Relaxed surfaces of La4PS3 (I4/mmm)

Miller indices refer to the conventional cell with roughly a = 5.9 Å, c = 11.9 Å. A slab's termination, or an adsorbate's site, needn't be the most stable one. Unless it was free, the lattice is the bulk crystal's, which may come from another functional.

A (001) slab with La2S2 beyond the crystal's formula (10 La, 2 P and 8 S atoms), relaxed in r2SCAN+rVV10:
20
Lattice="5.9122 0 0 0 5.9122 0 0 0 27.5175" pbc="T T F"
S 2.956 0 7.756
S 0 2.956 7.756
La 0 0 8.013
La 2.956 2.956 7.993
S 0 0 10.833
La 2.956 0 10.786
La 0 2.956 10.786
P 2.956 2.956 10.816
La 2.956 2.956 13.735
La 0 0 13.782
S 2.956 0 13.759
S 0 2.956 13.759
P 0 0 16.701
La 2.956 0 16.732
La 0 2.956 16.732
S 2.956 2.956 16.685
La 0 0 19.525
La 2.956 2.956 19.505
S 2.956 0 19.762
S 0 2.956 19.762

A (001) slab with La2S4 beyond the crystal's formula (18 La, 4 P and 16 S atoms), relaxed in r2SCAN+rVV10:
38
Lattice="8.3611 0 0 0 8.3611 0 0 0 27.5175" pbc="T T F"
S 2.007 2.005 7.837
S 6.354 2.005 7.837
S 2.007 6.356 7.837
S 6.354 6.356 7.837
La 4.181 0 7.95
La 0 4.181 7.934
La 0 0 7.966
P 0 4.181 10.733
S 0 0 10.801
P 4.181 0 10.758
La 2.118 2.12 10.799
La 6.244 2.12 10.799
La 2.118 6.241 10.799
La 6.244 6.241 10.799
S 4.181 4.181 10.877
La 4.181 0 13.711
La 0 4.181 13.682
La 0 0 13.806
S 2.09 2.091 13.759
S 6.271 2.091 13.759
La 4.181 4.181 13.836
S 2.09 6.27 13.759
S 6.271 6.27 13.759
S 0 4.181 16.64
S 4.181 0 16.716
La 2.063 2.12 16.719
La 6.298 2.12 16.719
La 2.063 6.241 16.719
La 6.298 6.241 16.719
P 0 0 16.76
P 4.181 4.181 16.785
La 0 0 19.568
La 4.181 0 19.552
La 4.181 4.181 19.583
S 2.173 2.005 19.68
S 6.188 2.005 19.68
S 2.173 6.356 19.68
S 6.188 6.356 19.68

A (001) slab with La12S10 beyond the crystal's formula (20 La, 2 P and 16 S atoms), relaxed in r2SCAN+rVV10:
38
Lattice="8.3611 0 0 0 8.3611 0 0 0 27.5175" pbc="T T F"
S 2.086 2.103 7.786
S 6.275 2.103 7.786
S 2.086 6.258 7.786
S 6.275 6.258 7.786
La 4.181 0 7.997
La 0 0 8.079
La 0 4.181 8.136
La 4.181 4.181 8.07
P 4.181 0 10.812
La 2.112 2.046 10.808
La 6.249 2.046 10.808
La 2.112 6.315 10.808
La 6.249 6.315 10.808
S 0 0 10.871
S 4.181 4.181 10.861
La 0 0 13.691
La 4.181 0 13.739
S 2.077 2.09 13.759
S 6.285 2.09 13.759
La 0 4.181 13.826
La 4.181 4.181 13.779
S 2.077 6.271 13.759
S 6.285 6.271 13.759
S 0 4.181 16.646
S 4.181 0 16.656
La 2.112 2.134 16.709
La 6.249 2.134 16.709
P 4.181 4.181 16.705
La 2.112 6.227 16.709
La 6.249 6.227 16.709
La 0 0 19.381
La 4.181 0 19.448
La 0 4.181 19.439
La 4.181 4.181 19.52
S 2.086 2.078 19.731
S 6.275 2.078 19.731
S 2.086 6.284 19.731
S 6.275 6.284 19.731

A (001) slab (12 La, 3 P and 9 S atoms), relaxed in r2SCAN+rVV10 with the first 8 atoms held:
24
Lattice="5.9122 0 0 0 5.9122 0 0 0 30.4415" pbc="T T F"
S 0 0 13.728
La 2.956 0 13.728
La 0 2.956 13.728
P 2.956 2.956 13.728
La 0 0 16.713
S 2.956 0 16.683
S 0 2.956 16.683
La 2.956 2.956 16.652
P 0 0 7.751
S 2.956 2.956 7.77
La 2.956 0 7.933
La 0 2.956 7.933
La 0 0 10.762
S 2.956 0 10.776
S 0 2.956 10.776
La 2.956 2.956 10.804
P 0 0 19.628
La 2.956 0 19.642
La 0 2.956 19.642
S 2.956 2.956 19.603
La 0 0 22.439
La 2.956 2.956 22.413
S 2.956 0 22.678
S 0 2.956 22.678

A (301) slab (48 La, 12 P and 36 S atoms), relaxed in r2SCAN+rVV10:
96
Lattice="5.9122 0 0 0 35.9405 0 0 0 27.3033" pbc="T T F"
S 2.956 0.641 7.761
La 0 0.723 7.968
S 2.956 21.532 8.25
S 0 3.486 8.27
La 0 21.631 8.412
La 2.956 3.493 8.467
P 2.956 6.391 8.722
P 0 24.373 8.717
La 0 6.346 8.918
La 2.956 24.359 8.916
S 0 9.27 9.239
S 2.956 27.274 9.248
La 2.956 9.192 9.418
La 0 27.189 9.438
S 2.956 12.154 9.702
S 0 30.137 9.723
La 0 12.12 9.919
La 2.956 30.1 9.946
S 0 15.03 10.215
S 2.956 32.982 10.265
La 2.956 15.045 10.418
La 0 32.987 10.458
P 2.956 17.907 10.685
P 0 35.915 10.656
La 2.956 35.902 10.682
La 0 17.882 10.874
La 2.956 20.799 11.136
S 0 20.858 11.122
La 0 2.889 11.238
S 2.956 2.911 11.212
S 0 5.837 11.701
La 2.956 5.832 11.735
La 0 23.796 11.715
S 2.956 23.788 11.677
S 2.956 8.746 12.193
La 0 8.765 12.237
S 0 26.719 12.203
La 2.956 26.731 12.242
P 0 11.663 12.674
La 2.956 11.651 12.716
La 0 29.629 12.737
P 2.956 29.629 12.696
La 0 14.54 13.211
S 2.956 14.566 13.184
S 0 32.546 13.243
La 2.956 32.518 13.251
La 0 35.463 13.6
S 2.956 35.457 13.619
S 0 17.481 13.684
La 2.956 17.475 13.704
S 0 2.432 14.119
La 2.956 2.458 14.093
La 0 20.42 14.053
S 2.956 20.393 14.06
La 0 5.347 14.588
P 2.956 5.335 14.629
P 0 23.309 14.607
La 2.956 23.309 14.566
La 2.956 8.233 15.067
S 0 8.251 15.11
La 0 26.207 15.061
S 2.956 26.219 15.1
La 0 11.165 15.568
S 2.956 11.161 15.602
S 0 29.15 15.626
La 2.956 29.142 15.588
S 0 14.087 16.091
La 2.956 14.109 16.066
La 0 32.139 16.167
S 2.956 32.08 16.182
La 2.956 35.056 16.43
La 0 17.036 16.621
P 2.956 17.024 16.647
P 0 35.031 16.619
La 2.956 19.952 16.845
La 0 1.953 16.886
S 0 19.956 17.039
S 2.956 1.968 17.089
La 2.956 4.878 17.384
La 0 22.839 17.358
S 0 4.844 17.601
S 2.956 22.801 17.58
La 0 7.806 17.885
La 2.956 25.75 17.865
S 2.956 7.728 18.065
S 0 25.664 18.055
La 2.956 10.652 18.385
La 0 28.58 18.388
P 0 10.607 18.581
P 2.956 28.565 18.586
La 0 13.505 18.836
La 2.956 31.307 18.892
S 2.956 13.512 19.033
S 0 31.407 19.053
La 2.956 16.275 19.336
S 0 16.357 19.542

A (301) slab (24 La, 6 P and 18 S atoms), relaxed in r2SCAN+rVV10 with the first 20 atoms held:
48
Lattice="5.9122 0 0 -2.9561 17.9703 0 0 0 26.8174" pbc="T T F"
La 2.956 8.226 11.217
S 0 8.256 11.222
La 0 11.17 11.708
S 2.956 11.17 11.708
S 0 14.084 12.194
La 2.956 14.114 12.199
La 0 16.998 12.68
P 2.956 16.998 12.68
La 0 1.912 13.161
S 2.956 1.941 13.166
S 0 4.855 13.652
La 2.956 4.855 13.652
La 0 7.799 14.143
S 2.956 7.769 14.138
P 0 10.683 14.624
La 2.956 10.683 14.624
La 0 13.568 15.105
S 2.956 13.597 15.11
S 0 16.511 15.596
La 2.956 16.511 15.596
S 0 5.971 7.783
La 2.956 6.051 7.983
S 2.956 8.815 8.265
La 0 8.823 8.466
P 0 11.727 8.707
La 2.956 11.673 8.911
S 2.956 14.606 9.224
La 0 14.527 9.41
S 0 17.492 9.681
La 2.956 17.46 9.919
S 0 2.383 10.205
La 2.956 2.388 10.399
La 0 5.301 10.7
P 2.956 5.309 10.678
S 0 1.478 16.13
La 2.956 1.528 16.114
La 0 4.437 16.446
P 2.956 4.414 16.638
La 2.956 7.278 16.909
S 0 7.295 17.119
La 0 10.216 17.393
S 2.956 10.169 17.618
La 2.956 13.124 17.884
S 0 13.038 18.086
La 0 15.954 18.37
P 2.956 15.95 18.584
La 0 0.721 18.852
S 2.956 0.815 19.003

A (101) slab (12 La, 3 P and 9 S atoms), relaxed in r2SCAN+rVV10 with the first 8 atoms held:
24
Lattice="5.9122 0 0 -2.9561 6.6067 0 0 0 30.1803" pbc="T T F"
S 0 2.639 13.107
La 2.956 2.639 13.107
La 0 5.308 14.443
S 2.956 5.281 14.429
La 0 1.316 15.751
P 2.956 1.316 15.751
La 2.956 3.931 17.059
S 0 3.958 17.073
S 0 5.36 7.787
La 2.956 5.383 8.024
S 0 1.306 9.108
La 2.956 1.24 9.308
La 0 3.928 10.424
P 2.956 3.952 10.427
S 0 6.576 11.819
La 2.956 6.568 11.781
S 0 0.012 18.375
La 2.956 0.004 18.384
S 2.956 2.639 19.726
La 0 2.694 19.769
La 2.956 5.354 20.907
P 0 5.305 21.099
La 2.956 1.218 22.166
S 0 1.241 22.36

A (105) slab (40 La, 10 P and 30 S atoms), relaxed in r2SCAN+rVV10:
80
Lattice="5.9122 0 0 0 31.8355 0 0 0 26.6127" pbc="T T F"
S 2.956 2.64 7.804
La 0 2.577 7.984
S 0 9.187 8.342
S 2.956 25.093 8.333
La 0 25.061 8.548
La 2.956 9.156 8.56
P 2.956 15.846 8.913
P 0 31.803 8.866
La 2.956 0.009 9.062
La 0 15.772 9.068
S 2.956 6.551 9.449
S 0 22.433 9.434
La 0 6.612 9.652
La 2.956 22.522 9.67
S 0 13.173 10.024
S 2.956 29.113 10.019
La 2.956 13.237 10.179
La 0 29.176 10.165
S 0 3.804 10.504
La 2.956 3.854 10.549
S 2.956 19.794 10.58
La 0 19.84 10.729
P 2.956 10.413 11.032
P 0 26.349 11.014
La 2.956 26.376 11.049
La 0 10.43 11.07
S 0 17.025 11.604
La 2.956 17.059 11.59
La 0 1.104 11.679
S 2.956 1.094 11.66
La 2.956 7.69 12.237
La 0 23.632 12.228
S 2.956 23.63 12.224
S 0 7.684 12.251
La 0 14.304 12.828
S 2.956 14.295 12.794
S 0 30.193 12.808
La 2.956 30.216 12.838
La 0 4.896 13.232
P 2.956 4.927 13.288
P 0 20.867 13.324
La 2.956 20.898 13.381
S 0 11.499 13.819
La 2.956 11.49 13.785
La 0 27.413 13.774
S 2.956 27.437 13.805
S 0 2.164 14.389
La 2.956 2.162 14.384
La 0 18.104 14.376
S 2.956 18.11 14.362
La 2.956 24.69 14.934
La 0 8.735 15.023
S 2.956 8.769 15.008
S 0 24.7 14.953
La 2.956 15.364 15.542
P 0 15.381 15.581
La 0 31.253 15.564
P 2.956 31.281 15.599
La 2.956 5.954 15.884
S 0 6 16.033
La 0 21.94 16.064
S 2.956 21.989 16.109
La 0 12.557 16.434
La 2.956 28.453 16.447
S 2.956 12.621 16.588
S 0 28.517 16.594
La 0 3.272 16.943
La 2.956 19.182 16.961
S 2.956 3.361 17.179
S 0 19.243 17.164
La 2.956 10.022 17.545
La 0 25.785 17.551
P 0 9.948 17.699
P 2.956 25.826 17.747
La 2.956 0.732 18.064
La 0 16.638 18.053
S 0 0.701 18.28
S 2.956 16.607 18.271
La 2.956 23.217 18.628
S 0 23.154 18.809

A (101) slab (24 La, 6 P and 18 S atoms), relaxed in r2SCAN+rVV10:
48
Lattice="5.9122 0 0 0 13.2134 0 0 0 31.5021" pbc="T T F"
S 0 5.416 7.774
La 2.956 5.429 8.02
S 0 1.339 9.14
S 2.956 7.962 9.117
La 2.956 1.373 9.323
La 0 7.898 9.326
P 2.956 3.949 10.411
La 0 3.97 10.395
P 0 10.551 10.422
La 2.956 10.455 10.599
La 0 13.153 11.708
S 0 6.599 11.828
La 2.956 6.555 11.79
S 2.956 13.195 11.758
S 0 2.634 13.082
La 2.956 2.651 13.07
La 0 9.25 13.141
S 2.956 9.228 13.15
La 0 5.311 14.431
S 0 11.887 14.429
La 2.956 11.925 14.426
S 2.956 5.271 14.459
La 0 1.316 15.737
P 2.956 1.336 15.732
P 0 7.903 15.77
La 2.956 7.923 15.765
S 0 3.968 17.043
La 2.956 3.928 17.072
La 0 10.528 17.076
S 2.956 10.565 17.073
S 0 0.011 18.352
La 0 6.588 18.432
S 2.956 6.605 18.42
La 2.956 13.202 18.361
S 2.956 2.64 19.674
La 0 2.684 19.712
S 0 9.257 19.745
La 2.956 9.3 19.794
La 0 11.997 20.903
P 0 5.289 21.091
La 2.956 5.269 21.108
P 2.956 11.901 21.08
La 2.956 1.34 22.176
La 0 7.866 22.179
S 0 1.276 22.385
S 2.956 7.9 22.362
La 0 3.81 23.482
S 2.956 3.823 23.728

A (105) slab (20 La, 5 P and 15 S atoms), relaxed in r2SCAN+rVV10 with the first 16 atoms held:
40
Lattice="5.9122 0 0 -2.9561 15.9177 0 0 0 26.0641" pbc="T T F"
La 0 10.428 11.112
P 2.956 10.428 11.112
La 0 1.085 11.632
S 2.956 1.097 11.66
S 0 7.683 12.209
La 2.956 7.683 12.209
La 0 14.281 12.786
S 2.956 14.269 12.758
La 0 4.938 13.306
P 2.956 4.938 13.306
La 2.956 11.513 13.827
S 0 11.524 13.855
S 0 2.193 14.404
La 2.956 2.193 14.404
La 0 8.791 14.98
S 2.956 8.78 14.952
S 2.956 2.642 7.822
La 0 2.572 8.003
S 0 9.207 8.371
La 2.956 9.185 8.606
P 2.956 15.866 8.847
La 0 15.915 9.058
S 2.956 6.55 9.429
La 0 6.608 9.632
S 0 13.159 10.001
La 2.956 13.23 10.151
S 0 3.816 10.535
La 2.956 3.855 10.565
La 2.956 15.368 15.524
P 0 15.383 15.566
La 2.956 5.99 15.895
S 0 6.049 16.063
La 0 12.577 16.468
S 2.956 12.635 16.625
La 0 3.303 16.963
S 2.956 3.392 17.19
La 2.956 10.01 17.52
P 0 9.949 17.684
La 2.956 0.749 18.039
S 0 0.71 18.25

A (102) slab (20 La, 5 P and 15 S atoms), relaxed in r2SCAN+rVV10 with the first 16 atoms held:
40
Lattice="5.9122 0 0 0 16.717 0 0 0 26.0881" pbc="T T F"
La 0 2.104 12.021
S 2.956 2.083 11.999
La 0 6.262 11.999
S 2.956 6.262 11.999
La 0 10.42 11.978
S 2.956 10.442 11.999
La 0 14.621 11.999
P 2.956 14.621 11.999
P 0 4.171 14.089
La 2.956 4.171 14.089
S 0 8.351 14.089
La 2.956 8.372 14.11
S 0 12.53 14.089
La 2.956 12.53 14.089
S 0 16.709 14.089
La 2.956 16.688 14.067
P 2.956 1.984 7.846
S 2.956 6.285 7.827
S 2.956 10.57 7.83
La 0 1.999 8.025
La 0 6.254 8.027
La 0 10.51 8.052
La 2.956 4.159 9.821
S 0 4.156 9.884
P 0 8.36 9.861
La 2.956 8.369 9.852
S 0 12.562 9.883
S 0 16.675 9.892
La 2.956 0.075 10.014
La 2.956 12.448 10.059
La 0 2.07 15.947
La 0 6.263 15.93
S 2.956 2.071 16.147
S 2.956 6.258 16.122
La 0 10.566 16.089
La 0 14.519 16.066
S 2.956 14.66 16.215
P 2.956 10.405 16.253
La 2.956 12.535 18.001
S 0 12.582 18.241

A (314) slab (28 La, 7 P and 21 S atoms), relaxed in r2SCAN+rVV10 with the first 20 atoms held:
56
Lattice="7.2379 0 0 -2.4086 18.0616 0 0 0 28.2624" pbc="T T F"
La 2.387 14.844 12.543
S 2.409 1.291 12.559
La 0.022 5.8 12.576
P 4.823 10.322 12.559
S 6.028 3.227 13.349
La 3.616 7.742 13.349
S 1.204 12.257 13.349
La -1.207 16.773 13.349
P 2.409 5.162 14.139
La -0.028 9.684 14.123
S 4.823 14.193 14.139
La 4.845 0.64 14.155
La 1.201 2.582 14.929
S 6.028 7.097 14.929
La 3.616 11.613 14.929
S 1.204 16.128 14.929
P 7.232 0.002 15.719
La 4.796 4.524 15.703
S 2.409 9.032 15.719
La 0.022 13.541 15.735
S 2.382 16.441 7.95
La 2.361 3.063 8.146
S 1.192 0.657 8.68
La 1.262 14.088 8.828
P 4.668 2.569 9.385
S 0.052 11.493 9.403
La 4.735 16.201 9.486
La 1.213 17.986 10.131
S 1.225 4.42 10.211
S 3.612 13.513 10.168
La -1.115 9.046 10.425
P -0.039 15.44 10.919
La -0.123 1.93 10.967
S 4.894 6.544 11.037
La 2.367 11.017 11.143
La 3.65 3.95 11.774
S 1.21 8.393 11.773
La -1.238 12.881 11.754
S 3.605 17.412 11.769
S 3.589 1.902 16.52
La 1.227 6.428 16.513
S -1.211 11.008 16.525
La 3.628 15.448 16.456
La -0.056 17.317 17.162
S -0.029 3.832 17.295
La 4.909 8.424 17.317
P 2.396 12.923 17.349
La 5.944 1.343 17.866
La 1.253 10.266 17.961
S -1.276 14.827 18.046
S 3.653 5.832 18.084
La 4.717 12.291 18.672
P 0.045 7.73 18.962
La 6.053 5.258 19.401
S 3.59 9.802 19.628
La 2.53 7.312 20.15
